Relaxed surfaces of SrMo5O8 (P21/c)

Miller indices refer to the conventional cell with roughly a = 7.6 Å, b = 9.2 Å, c = 10.0 Å, beta = 109.3°. A slab's termination, or an adsorbate's site, needn't be the most stable one. Unless it was free, the lattice is the bulk crystal's, which may come from another functional.

A (011) slab (40 Mo, 64 O and 8 Sr atoms), relaxed in r2SCAN:
112
Lattice="7.5428 0 0 3.3 13.1587 0 0 0 29.0068" pbc="T T F"
O 4.478 12.644 8.134
Sr 3.828 10.126 8.184
O 8.848 5.883 8.398
Sr 5.179 2.856 8.719
O 9.538 8.624 8.807
O 7.326 12.181 8.889
O 7.668 2.06 8.98
O 4.116 5.256 8.96
Mo 2.746 6.858 9.002
O 4.556 7.875 9.247
Mo 7.482 0.244 9.308
O 2.964 1.562 9.465
O 9.964 11.542 9.518
O 6.657 4.533 9.753
Mo 5.714 6.295 9.752
Mo 5.761 12.715 9.819
O 5.173 10.723 9.946
O 7.219 7.608 10.015
O 5.577 0.905 10.145
Mo 8.299 5.75 10.329
O 1.856 4.01 10.433
Mo 8.277 12.104 10.63
Mo 1.366 2.032 10.722
Mo 8.972 8.394 10.708
O 7.871 10.161 10.784
Mo 3.489 5.071 10.947
O 4.529 3.288 11.022
Mo 3.675 11.402 11.207
Mo 3.787 1.338 11.322
O 2.962 9.441 11.328
Mo 4.068 7.702 11.358
Mo 6.022 4.394 11.707
Mo 6.157 10.792 11.725
O 7.226 2.631 11.798
Mo 6.765 0.64 11.896
O 5.657 8.792 12.013
Mo 6.663 7.038 12.052
O 7.808 5.269 12.322
O 9.5 11.812 12.398
Mo 1.813 0.016 12.598
O 2.332 2.014 12.587
O 8.333 8.12 12.612
Mo 2.028 6.455 12.712
O 2.982 4.655 12.899
O 5.05 1.252 12.973
O 4.601 11.188 13.01
Mo 7.675 12.505 13.199
O 3.505 7.75 13.336
Mo 4.509 5.924 13.357
O 5.596 4.149 13.522
O 7.248 10.654 13.472
O 0.209 0.615 13.677
O 6.198 6.904 14.013
Sr 9.521 9.837 14.188
Sr 7.889 3.313 14.279
O 6.196 13.135 14.332
Sr 3.897 2.763 14.728
O 8.89 6.1 14.675
Sr 5.565 9.397 14.818
O 8.888 12.33 14.994
O 4.034 5.461 15.33
O 6.19 1.927 15.484
O 7.837 8.58 15.535
Mo 7.276 0.152 15.65
O 4.038 11.484 15.671
Mo 7.41 6.73 15.807
O 6.736 4.823 16.034
O 2.941 8.046 15.996
O 1.26 1.42 16.107
Mo 5.515 12.779 16.295
O 1.911 4.061 16.42
Mo 2.429 6.06 16.409
O 6.753 11.114 16.395
O 5.586 7.422 16.608
O 3.977 0.807 16.685
O 9.428 10.442 16.994
Mo 8.422 12.196 16.955
Mo 5.02 5.436 17.111
O 4.56 3.445 17.208
Mo 5.763 1.682 17.3
Mo 8.928 8.442 17.282
Mo 3.475 11.532 17.649
Mo 7.998 4.738 17.684
O 4.581 9.793 17.678
Mo 3.867 7.832 17.8
O 7.257 2.787 17.985
Mo 0.753 1.005 18.059
O 7.215 9.074 18.223
Mo 2.876 4.044 18.285
Mo 6.113 10.84 18.299
Mo 6.809 7.131 18.377
O 2.386 2.066 18.574
Mo 3.487 0.326 18.677
O 6.209 5.171 18.861
O 7.867 11.626 18.992
O 2.37 8.511 19.061
Mo 1.782 6.52 19.188
O 5.129 1.542 19.254
Mo 9.372 12.939 19.255
O 1.279 4.513 19.542
O 5.122 7.693 19.489
Mo 4.304 5.832 19.699
O 2.987 11.36 19.759
O 7.669 0.82 20.046
O 4.118 4.016 20.026
Mo 4.797 12.377 20.005
O 7.76 7.054 20.117
O 5.548 10.61 20.2
Sr 6.606 3.22 20.287
O 2.937 0.193 20.609
Sr 3.715 9.108 20.823
O 3.064 6.591 20.872

A (011) slab (40 Mo, 64 O and 8 Sr atoms), relaxed in r2SCAN:
112
Lattice="7.5428 0 0 3.3 13.1587 0 0 0 28.1449" pbc="T T F"
O 8.84 6.054 7.705
O 8.945 12.357 8.024
Sr 3.53 2.882 8.189
Sr 5.263 9.299 8.266
O 4.022 5.312 8.423
O 6.071 1.84 8.481
O 4.054 11.486 8.506
Mo 7.222 0.142 8.633
O 7.634 8.476 8.555
Mo 7.518 6.619 8.81
O 1.332 1.394 8.942
O 2.974 7.977 9.024
O 6.649 4.849 9.094
O 6.694 11.114 9.279
Mo 5.441 12.758 9.256
Mo 2.459 5.99 9.39
O 1.855 4.012 9.479
O 3.897 0.749 9.596
O 5.556 7.311 9.7
Mo 8.432 12.175 9.883
O 9.388 10.403 9.991
Mo 4.989 5.379 10.197
Mo 5.736 1.607 10.319
O 4.546 3.373 10.314
Mo 8.889 8.433 10.266
Mo 3.462 11.434 10.53
O 4.564 9.724 10.571
Mo 7.929 4.661 10.718
Mo 3.783 7.767 10.88
Mo 0.764 1.028 10.99
O 7.198 2.721 10.999
Mo 6.06 10.864 11.235
Mo 2.841 4.065 11.307
O 7.219 9.069 11.323
Mo 6.756 7.065 11.429
Mo 3.345 0.267 11.634
O 2.37 2.059 11.629
O 6.191 5.093 11.932
O 7.848 11.69 11.91
Mo 1.797 6.444 12.147
O 2.32 8.438 12.137
O 5.043 1.331 12.236
Mo 9.605 12.856 12.333
O 5.051 7.675 12.529
O 2.972 11.039 12.495
O 1.283 4.467 12.556
Mo 4.367 5.774 12.757
Mo 4.506 12.316 12.948
O 7.763 0.992 12.978
O 3.948 3.922 13.04
O 5.612 10.564 13.054
O 7.733 7.063 13.223
O 2.894 0.144 13.598
Sr 6.216 3.105 13.751
Sr 7.876 9.723 13.834
O 2.888 6.413 13.88
Sr 3.909 9.175 14.311
O 8.898 12.486 14.265
Sr 2.269 2.634 14.394
O 5.592 5.595 14.547
O 4.052 11.836 14.922
O 4.537 1.817 15.105
O 6.174 8.334 15.091
O 8.266 4.748 15.167
Mo 7.28 6.582 15.197
Mo 7.419 13.125 15.388
O 7.202 1.273 15.589
O 6.734 11.223 15.616
O 8.813 7.859 15.65
Mo 2.181 6.043 15.812
O 3.443 4.409 15.909
O 9.465 10.461 16.008
Mo 9.988 12.454 15.998
O 2.295 0.647 16.213
O 3.937 7.208 16.235
O 6.115 3.681 16.516
Mo 5.14 5.473 16.51
Mo 5.03 11.834 16.716
Mo 5.645 1.675 16.838
O 4.567 9.83 16.822
Mo 5.726 8.034 16.91
O 1.287 3.019 17.146
Mo 7.722 4.711 17.155
Mo 8.002 11.131 17.265
Mo 0.556 1.079 17.427
Mo 8.323 7.464 17.615
O 7.222 9.175 17.574
O 3.939 2.366 17.831
Mo 2.75 4.133 17.826
Mo 3.497 0.361 17.948
Mo 2.896 10.465 17.879
O 2.397 8.496 18.154
Mo 3.354 6.724 18.262
O 6.229 11.588 18.445
O 4.589 4.99 18.548
O 6.631 1.728 18.666
Mo 9.327 12.908 18.755
Mo 6.344 6.141 18.888
O 5.092 7.785 18.866
O 1.837 0.891 19.051
O 8.812 10.921 19.121
O 7.153 4.345 19.203
Mo 4.267 12.279 19.335
Mo 8.806 5.598 19.512
O 7.731 7.413 19.639
O 4.152 10.422 19.589
O 4.464 0.428 19.722
O 2.414 3.899 19.664
Sr 6.522 9.6 19.879
Sr 4.955 2.858 19.956
O 2.841 6.541 20.121
O 10.489 12.845 20.44

A (001) slab (40 Mo, 64 O and 8 Sr atoms), relaxed in r2SCAN:
112
Lattice="7.5428 0 0 0 9.1851 0 0 0 35.9215" pbc="T T F"
O 0.261 4.633 7.698
O 2.909 4.829 8.576
O 1.167 2.195 8.911
Mo 1.109 5.73 8.955
Mo 7.43 3.467 9.171
O 5.568 4.424 9.246
O 7.291 7.011 9.303
O 3.983 2.235 9.92
Mo 4.086 5.655 9.942
Mo 2.458 3.462 10.086
O 2.469 6.963 10.076
Sr 0.243 0.047 10.622
O 6.642 2.308 10.671
Mo 6.648 5.665 10.719
Mo 4.998 3.512 11.074
O 5.035 6.959 11.152
Sr 3.751 0.068 11.5
O 1.832 2.054 11.504
Mo 1.856 5.685 11.601
Mo 0.364 3.448 11.902
O 0.229 6.888 11.978
O 6.127 9.146 12.395
O 6.172 4.627 12.477
O 4.547 2.232 12.597
Mo 4.363 5.672 12.644
Mo 2.844 3.402 12.758
O 2.892 6.935 12.902
O 1.28 9.18 13.096
O 1.315 4.625 13.282
O 7.214 2.32 13.551
Mo 7.261 7.966 13.705
Mo 5.76 1.079 13.926
O 5.582 6.812 14.004
O 3.927 9.175 14.031
O 3.921 4.561 14.106
O 2.373 2.307 14.478
Mo 2.157 8.024 14.537
Mo 0.775 1.123 14.784
O 0.705 6.654 14.999
Sr 6.202 4.566 15.257
O 5.056 2.245 15.424
Mo 5.128 8.16 15.456
Mo 3.352 1.044 15.765
O 3.421 6.955 15.787
Sr 2.25 4.629 15.985
O 0.228 2.531 16.197
Mo 0.168 8.074 16.416
Mo 6.313 1.163 16.673
O 6.097 6.9 16.735
O 4.508 4.653 17.123
O 4.551 0.028 17.191
O 2.898 2.383 17.231
Mo 2.734 8.132 17.3
Mo 1.22 1.212 17.481
O 1.268 6.883 17.649
O 7.164 4.598 17.831
O 7.214 0.006 18.09
O 5.567 2.29 18.273
Mo 5.615 5.805 18.441
Mo 4.102 3.539 18.622
O 2.285 4.62 18.73
O 3.937 6.975 18.69
O 2.328 0.06 18.798
O 0.739 2.307 19.187
Mo 0.523 5.755 19.249
Mo 6.668 3.482 19.506
O 6.608 7.124 19.724
Sr 4.586 0.037 19.936
O 3.414 2.362 20.135
Mo 3.484 5.636 20.156
Mo 1.708 3.567 20.465
O 1.779 6.838 20.498
Sr 0.634 9.158 20.665
O 6.13 2.061 20.922
Mo 6.06 5.715 21.137
Mo 4.678 3.432 21.385
O 4.463 6.899 21.444
O 2.914 9.153 21.815
O 1.253 2.22 21.918
O 2.908 4.582 21.89
Mo 1.076 5.671 21.996
Mo 7.117 3.373 22.217
O 7.165 6.913 22.371
O 5.521 0.033 22.639
O 5.556 4.587 22.826
O 3.944 2.342 23.019
Mo 3.991 7.995 23.163
Mo 2.473 1.08 23.278
O 2.289 6.824 23.324
O 0.663 0.035 23.445
O 0.709 4.553 23.526
O 6.606 2.295 23.943
Mo 6.472 8.041 24.019
Mo 4.98 1.093 24.32
Sr 3.084 4.66 24.421
O 5.004 6.647 24.418
O 1.8 2.367 24.769
Mo 1.837 8.104 24.848
Mo 0.188 1.072 25.203
Sr 6.593 4.639 25.299
O 0.194 6.901 25.251
O 4.367 2.37 25.845
Mo 4.378 8.055 25.835
Mo 2.75 1.062 25.979
O 2.852 6.827 26.001
O 7.087 2.418 26.618
O 1.268 9.017 26.675
Mo 6.948 8.06 26.751
Mo 5.726 1.137 26.966
O 5.669 6.788 27.01
O 3.927 0.236 27.346
O 6.575 0.04 28.224

A (010) slab (40 Mo, 64 O and 8 Sr atoms), relaxed in r2SCAN:
112
Lattice="7.5428 0 0 3.3 9.4226 0 0 0 34.2474" pbc="T T F"
O 4.077 0.76 7.906
O 1.313 1.654 7.923
O 7.835 7.263 7.931
O 5.14 8.291 8.012
O 10.027 9.031 7.956
Mo 2.786 1.871 8.991
Mo 6.672 8.62 9.005
Mo 5.715 0.912 9.099
Mo 9.164 7.647 9.059
Mo 0.79 0.144 9.154
O 4.614 2.443 9.862
O 1.986 3.277 10.131
O 7.241 1.714 10.23
O 6.252 6.88 10.193
O 3.556 7.825 10.196
O 8.953 6.171 10.276
Sr 7.265 4.377 10.462
Sr 3.646 5.198 10.571
Mo 4.099 0.811 11.238
Mo 1.519 1.705 11.294
Mo 5.36 8.358 11.31
Mo 9.981 9.28 11.257
Mo 7.833 7.538 11.39
O 5.193 4.103 12.27
O 0.844 0.217 12.438
O 5.69 1.164 12.466
O 3.019 2.075 12.466
O 7.885 3.093 12.476
O 7.346 5.856 12.54
O 4.605 6.759 12.497
O 2.449 4.907 12.615
O 9.494 7.803 12.581
O 6.833 8.852 12.661
Mo 6.182 2.832 13.622
Mo 3.722 3.647 13.674
Mo 5.718 5.525 13.709
Mo 8.316 4.566 13.824
Mo 3.153 6.429 13.791
Sr 1.981 0.355 14.788
O 7.278 1.512 14.764
O 4.627 2.229 14.817
O 1.972 3.126 14.807
O 6.226 7.192 14.822
O 8.888 6.312 14.856
O 3.579 7.926 14.879
Sr 8.872 9.079 14.857
Mo 7.694 3.007 15.893
Mo 5.13 3.904 15.94
Mo 2.537 4.869 15.869
Mo 7.129 5.776 15.99
Mo 4.679 6.593 16.04
O 4.019 0.595 16.886
O 1.35 1.62 17.038
O 6.223 2.657 17.13
O 3.514 3.584 17.12
O 8.383 4.516 17.071
O 7.873 7.368 17.118
O 5.164 8.295 17.128
O 3 6.331 17.209
O 10.033 9.227 17.177
O 5.669 5.306 17.361
Mo 3.029 1.882 18.208
Mo 5.479 1.064 18.258
Mo 6.78 8.615 18.307
Mo 0.887 0.158 18.379
Mo 9.344 7.719 18.355
O 7.238 1.601 19.391
O 4.576 2.48 19.425
O 1.929 3.215 19.368
Sr 7.222 4.368 19.39
O 6.277 6.941 19.43
O 3.622 7.838 19.441
Sr 3.631 5.067 19.46
O 8.928 6.223 19.483
Mo 9.966 9.277 20.423
Mo 4.068 0.814 20.538
Mo 1.503 1.718 20.456
Mo 7.832 7.543 20.625
Mo 5.372 8.358 20.573
O 0.799 0.196 21.632
O 5.183 4.141 21.587
O 5.696 1.144 21.708
O 7.844 3.092 21.666
O 2.955 2.048 21.75
O 2.494 4.928 21.809
O 7.34 5.875 21.781
O 4.669 6.786 21.781
O 9.535 7.804 21.772
O 6.843 8.814 21.978
Mo 6.183 2.826 22.857
Mo 3.71 3.646 22.937
Mo 8.331 4.569 22.99
Mo 5.749 5.523 23.009
Mo 3.169 6.416 22.954
Sr 1.996 0.486 23.677
Sr 8.915 9.089 23.785
O 7.303 1.459 23.971
O 8.891 6.425 24.017
O 4.602 2.169 24.054
O 1.906 3.113 24.052
O 3.636 7.988 24.117
O 6.264 7.154 24.385
Mo 2.44 4.856 25.094
Mo 7.365 5.623 25.148
Mo 7.514 2.935 25.188
Mo 5.022 3.909 25.243
Mo 4.436 6.583 25.257
O 3.49 3.58 26.235
O 6.185 2.551 26.317
O 8.377 4.319 26.291
O 5.727 5.472 26.342
O 2.963 6.365 26.324

A (012) slab (60 Mo, 96 O and 12 Sr atoms), relaxed in r2SCAN with the first 99 atoms held:
168
Lattice="7.5428 0 0 3.3 20.6459 0 0 0 31.6266" pbc="T T F"
Sr 7.867 6.213 12.372
Mo 4.074 17.713 12.459
Mo 4.382 2.103 12.576
O 7.75 3.464 12.626
O 2.924 11.247 12.564
O 9.4 13.791 12.627
O 4.036 8.581 12.723
O 5.686 18.9 12.721
O 1.319 0.798 12.784
Mo 7.404 9.943 12.772
Mo 3.469 14.978 12.889
Sr 3.918 5.832 12.977
Mo 6.658 17.194 13.285
O 3.974 0.426 13.393
O 5.582 10.846 13.369
O 4.572 13.357 13.446
O 2.922 3.053 13.456
Mo 2.424 9.486 13.534
O 8.354 18.421 13.524
O 6.704 8.208 13.58
Mo 8.916 12.044 13.653
Mo 6.032 14.626 13.705
O 6.161 5.278 13.998
O 1.876 7.583 14.141
O 7.853 15.638 14.09
Mo 9.615 16.893 14.146
O 5.587 2.498 14.336
Mo 5.008 9.118 14.438
Mo 3.82 11.624 14.356
O 7.237 12.966 14.41
O 3.526 18.33 14.359
Sr 9.517 20.567 14.439
Mo 7.266 3.651 14.643
O 1.274 5 14.655
O 2.969 15.218 14.885
Mo 4.519 16.567 14.897
O 4.549 7.252 15.13
Mo 6.777 11.1 15.103
Sr 5.568 20.297 15.101
O 0.717 1.888 15.181
Mo 7.965 8.594 15.185
O 6.199 17.72 15.204
Mo 2.17 3.325 15.394
O 2.367 12.635 15.399
O 3.932 4.58 15.45
O 5.624 14.94 15.543
Mo 5.754 5.592 15.835
Mo 2.869 8.174 15.887
O 3.431 1.797 16.016
Mo 1.819 10.732 16.006
O 5.081 12.01 15.96
O 7.214 6.861 16.094
O 8.863 17.165 16.084
O 7.811 19.791 16.147
O 6.203 9.372 16.171
Mo 5.127 3.024 16.255
Sr 7.867 14.386 16.564
Mo 8.317 5.24 16.651
O 6.1 1.318 16.819
Mo 4.382 10.275 16.768
O 7.75 11.637 16.818
O 10.467 19.42 16.756
O 2.386 6.427 16.913
O 4.036 16.753 16.915
O 8.861 8.971 16.976
Mo 7.404 18.115 16.964
Mo 7.712 2.505 17.081
Sr 3.918 14.005 17.169
Mo 3.358 4.721 17.477
O 1.272 0.883 17.638
O 3.974 8.599 17.585
O 2.922 11.226 17.648
O 5.582 19.019 17.561
O 5.054 5.948 17.716
Mo 9.967 17.658 17.726
O 6.704 16.381 17.772
Mo 8.916 20.217 17.845
Mo 2.732 2.152 17.897
O 6.161 13.451 18.19
O 4.553 3.164 18.282
Mo 6.315 4.419 18.338
O 9.419 15.755 18.333
O 5.587 10.67 18.528
Mo 3.82 19.796 18.548
O 3.937 0.493 18.602
O 7.769 5.857 18.551
Sr 6.217 8.093 18.631
Mo 5.008 17.29 18.63
Mo 7.266 11.824 18.835
O 8.817 13.173 18.847
O 7.211 2.744 19.077
Mo 1.219 4.094 19.089
Sr 2.268 7.824 19.293
O 4.549 15.425 19.322
Mo 6.777 19.273 19.295
O 2.899 5.247 19.396
O 8.259 10.06 19.373
Mo 7.965 16.767 19.377
O 6.609 0.162 19.591
O 1.128 0.757 7.745
O 7.797 3.502 7.771
O 3.975 0.518 8.583
Mo 7.396 1.8 8.57
O 2.886 3.291 8.631
Sr 3.773 18.948 8.582
O 5.557 2.655 9.058
O 6.64 0.075 9.371
Mo 2.446 1.359 9.353
Mo 1.102 3.877 9.393
O 9.545 17.719 9.774
O 5.145 20.145 10.022
Mo 4.972 0.91 10.225
Mo 4.054 3.352 10.22
O 8.973 15.037 10.216
O 7.275 4.855 10.308
O 4.591 17.435 10.388
Mo 2.998 16.11 10.525
Mo 6.649 2.996 10.938
O 4.088 14.376 10.95
Mo 0.341 0.502 11.02
O 2.444 4.455 10.993
O 7.87 19.77 11.03
Mo 5.481 15.848 11.241
O 7.223 17.017 11.221
Sr 5.247 12.257 11.353
Mo 8.996 18.064 11.583
Mo 2.859 0.032 11.705
Mo 1.843 2.581 11.749
O 6.694 14.269 11.789
O 5.034 3.958 11.877
O 8.71 8.913 11.93
O 7.651 11.569 11.932
O 10.516 19.326 11.864
O 6.179 1.259 12.025
Mo 8.439 15.466 12.032
Mo 2.2 11.475 19.6
O 3.952 12.74 19.642
O 2.227 2.498 19.752
Mo 5.729 13.738 19.986
Mo 2.847 16.296 20.144
O 3.447 9.868 20.184
O 5.098 20.159 20.175
O 7.226 14.993 20.297
Mo 9.297 18.937 20.258
Mo 5.106 11.103 20.414
O 6.19 17.56 20.374
O 6.107 9.419 20.874
Mo 8.282 13.292 20.891
Sr 0.487 1.272 21.029
O 2.352 14.495 21.049
Mo 4.278 18.437 20.955
O 7.739 19.728 20.98
Mo 7.648 10.602 21.248
O 8.797 17.126 21.202
O 8.94 8.92 21.666
Mo 3.435 12.865 21.691
O 4.079 16.801 21.804
O 10.587 19.514 21.84
O 5.077 14.183 21.898
Mo 2.661 10.205 22.056
Sr 6.562 16.088 22.347
Mo 6.014 12.457 22.377
O 4.504 11.076 22.46
O 7.621 13.676 22.82
O 7.159 11.1 23.227
Mo 8.981 12.106 23.273
O 2.849 13.268 23.564
O 2.246 10.506 23.884
